Relaxed point defects in ScHf5N4 (C2/m)

Each is one defect in a periodic cell, named by the atoms that it adds and removes. Nearby atoms may have rearranged, and its site needn't be the most stable one. Unless it was free, the lattice is the bulk crystal's, which may come from another functional.

One N vacancy (Hf30N23Sc6), relaxed in r2SCAN:
59
Lattice="5.2096 -4.8438 6.2962 5.2096 4.8438 6.2962 -3.1993 0 12.6114" pbc="T T T"
Hf -0.783 0 3.145
Hf 3.328 0 4.214
N 3.068 -1.618 5.769
N 3.068 1.618 5.769
Sc -1.596 0 6.312
Sc 5.198 -1.665 6.351
Sc 5.198 1.665 6.351
N 0.549 0 6.839
Hf 2.74 -3.234 7.287
Hf 2.762 0 7.253
Hf 2.74 3.234 7.287
N 4.853 -3.23 7.888
N 4.851 0 7.92
N 4.853 3.23 7.888
Hf 0.216 -1.621 8.338
Hf 0.216 1.621 8.338
Hf 4.415 -1.606 9.448
Hf 4.415 1.606 9.448
Hf 8.609 -1.632 10.569
Hf 1.806 0 10.586
Hf 8.609 1.632 10.569
N 3.967 -3.233 11.012
N 3.959 0 11.008
N 3.967 3.233 11.012
Hf 6.079 -3.235 11.617
Hf 6.068 0 11.627
Hf 6.079 3.235 11.617
N 1.463 -1.609 12.081
N 8.264 0 12.057
N 1.463 1.609 12.081
Sc 3.611 -1.609 12.615
Sc 3.611 1.609 12.615
N 5.754 -1.61 13.122
N -1.059 0 13.097
N 5.754 1.61 13.122
Hf 1.144 -3.224 13.586
Hf 1.138 0 13.613
Hf 1.144 3.224 13.586
N 3.268 -3.23 14.208
N 3.26 0 14.192
N 3.268 3.23 14.208
Hf -1.404 -1.604 14.631
Hf -1.404 1.604 14.631
Hf 5.403 0 14.653
Hf 2.796 -1.611 15.743
Hf 2.796 1.611 15.743
Hf 7.038 -1.617 16.875
Hf 7.038 1.617 16.875
N 2.357 -3.228 17.292
N 2.357 3.228 17.292
Hf 4.47 -3.211 17.924
Hf 4.526 0 17.912
Hf 4.47 3.211 17.924
N 6.697 0 18.386
N 4.159 -1.617 19.416
N 4.159 1.617 19.416
Hf 3.813 0 20.901
Hf 8.016 0 22.05
Sc 7.218 0 25.179
